Relaxed crystal structures

InGaSe3 (Cc), relaxed in r2SCAN+rVV10:
{"group": "Cc", "cell": {"a": 6.913, "b": 11.932, "c": 6.948, "beta": 110.93}, "sites": [["In", "4a", 0, 0.4103, 0], ["Ga", "4a", -0.0277, 0.7529, 0.0013], ["Se", "4a", 0.3232, 0.0861, 0.0974], ["Se", "4a", 0.39, 0.4146, 0.1464], ["Se", "4a", 0.3522, 0.7309, 0.1226]]}

InAlSe3 (Cm), relaxed in r2SCAN+rVV10:
{"group": "Cm", "cell": {"a": 13.198, "b": 3.948, "c": 5.704, "beta": 115.44}, "sites": [["Al", "2a", 0.3333, 0, 0.3333], ["In", "2a", 0.6516, 0, 0.6473], ["Se", "2a", 0.8379, 0, 0.0804], ["Se", "2a", 0.153, 0, 0.347], ["Se", "2a", 0.482, 0, 0.7424]]}

TlAlSe3 (Cc), relaxed in r2SCAN+rVV10:
{"group": "Cc", "cell": {"a": 6.904, "b": 12.161, "c": 6.803, "beta": 105.06}, "sites": [["Al", "4a", 0, 0.4203, 0], ["Tl", "4a", -0.0278, 0.759, -0.0121], ["Se", "4a", 0.3425, 0.0696, 0.1354], ["Se", "4a", 0.3461, 0.4316, 0.1384], ["Se", "4a", 0.3777, 0.7438, 0.0794]]}

BAsSe3 (C2/m), relaxed in r2SCAN+rVV10:
{"group": "C2/m", "cell": {"a": 11.34, "b": 3.424, "c": 11.432, "beta": 89.63}, "sites": [["As", "4i", 0.1114, 0, 0.1382], ["B", "4i", 0.3816, 0, 0.296], ["Se", "4i", 0.1506, 0, 0.6032], ["Se", "4i", 0.3184, 0, 0.1295], ["Se", "4i", 0.4325, 0, 0.7107]]}

BeSiSe3 (Cm), relaxed in r2SCAN:
{"group": "Cm", "cell": {"a": 12.27, "b": 3.661, "c": 5.41, "beta": 115.27}, "sites": [["Si", "2a", 0.3333, 0, 0.3333], ["Be", "2a", 0.6566, 0, 0.6329], ["Se", "2a", 0.826, 0, 0.0474], ["Se", "2a", 0.1611, 0, 0.3983], ["Se", "2a", 0.4977, 0, 0.717]]}

MgSiSe3 (Cm), relaxed in r2SCAN:
{"group": "Cm", "cell": {"a": 12.914, "b": 3.796, "c": 5.752, "beta": 114.99}, "sites": [["Si", "2a", 0.3333, 0, 0.3333], ["Mg", "2a", 0.6573, 0, 0.6313], ["Se", "2a", 0.841, 0, 0.0806], ["Se", "2a", 0.1581, 0, 0.3331], ["Se", "2a", 0.4778, 0, 0.7102]]}

BeSiSe3 (Cc), relaxed in r2SCAN+rVV10:
{"group": "Cc", "cell": {"a": 6.385, "b": 11.184, "c": 6.375, "beta": 109.68}, "sites": [["Be", "4a", 0, 0.4167, 0], ["Si", "4a", -0.0321, 0.7463, 0.0136], ["Se", "4a", 0.3553, 0.0726, 0.128], ["Se", "4a", 0.36, 0.4083, 0.1451], ["Se", "4a", 0.3617, 0.7474, 0.1209]]}

BeSiSe3 (Cmc21), no spin, relaxed in r2SCAN+rVV10:
{"group": "Cmc2_1", "cell": {"a": 3.596, "b": 20.105, "c": 6.088}, "sites": [["Be", "4a", 0, 0.2193, 0], ["Si", "4a", 0, 0.8841, 0.0352], ["Se", "4a", 0, 0.4391, 0.8816], ["Se", "4a", 0, 0.7758, 0.8788], ["Se", "4a", 0, 0.1176, 0.8966]]}

AlBSe3 (Cc), relaxed in r2SCAN+D4:
{"group": "Cc", "cell": {"a": 6.388, "b": 11.011, "c": 6.424, "beta": 112.55}, "sites": [["Al", "4a", 0, 0.4045, 0], ["B", "4a", -0.0259, 0.7466, 0.0054], ["Se", "4a", 0.3493, 0.0893, 0.0952], ["Se", "4a", 0.3918, 0.3949, 0.1364], ["Se", "4a", 0.3434, 0.7363, 0.1391]]}

BeGeSe3 (Cc), relaxed in r2SCAN:
{"group": "Cc", "cell": {"a": 6.48, "b": 11.413, "c": 6.456, "beta": 108.33}, "sites": [["Be", "4a", 0, 0.4172, 0], ["Ge", "4a", -0.0322, 0.7445, 0.009], ["Se", "4a", 0.3563, 0.0676, 0.1346], ["Se", "4a", 0.3517, 0.4089, 0.146], ["Se", "4a", 0.3667, 0.7476, 0.1113]]}

BeSiSe3 (Cm), no spin, relaxed in r2SCAN+rVV10:
{"group": "Cm", "cell": {"a": 19.274, "b": 3.647, "c": 6.08, "beta": 89.97}, "sites": [["Be", "2a", 0, 0, 0], ["Be", "2a", 0.2298, 0, 0.4743], ["Si", "2a", 0.6638, 0, -0.0083], ["Si", "2a", 0.9027, 0, 0.5022], ["Se", "2a", 0.5571, 0, 0.8533], ["Se", "2a", 0.2312, 0, 0.8617], ["Se", "2a", 0.8952, 0, 0.8639], ["Se", "2a", 0.3374, 0, 0.3506], ["Se", "2a", 0.6709, 0, 0.3705], ["Se", "2a", 1.0063, 0, 0.3575]]}

BeSiSe3 (Cc), relaxed in r2SCAN:
{"group": "Cc", "cell": {"a": 11.202, "b": 6.483, "c": 7.025, "beta": 120.48}, "sites": [["Si", "4a", 0, 0.1003, 0], ["Be", "4a", 0.6749, 0.0577, 0.01], ["Se", "4a", 0.1354, 0.0911, 0.3915], ["Se", "4a", 0.4713, 0.0846, 0.3708], ["Se", "4a", 0.7994, 0.0822, 0.3791]]}

ZnSiSe3 (Cm), relaxed in r2SCAN+rVV10:
{"group": "Cm", "cell": {"a": 12.558, "b": 3.736, "c": 5.523, "beta": 115.16}, "sites": [["Si", "2a", 0.3333, 0, 0.3333], ["Zn", "2a", 0.6557, 0, 0.6331], ["Se", "2a", 0.8384, 0, 0.0662], ["Se", "2a", 0.1557, 0, 0.3482], ["Se", "2a", 0.4851, 0, 0.7242]]}
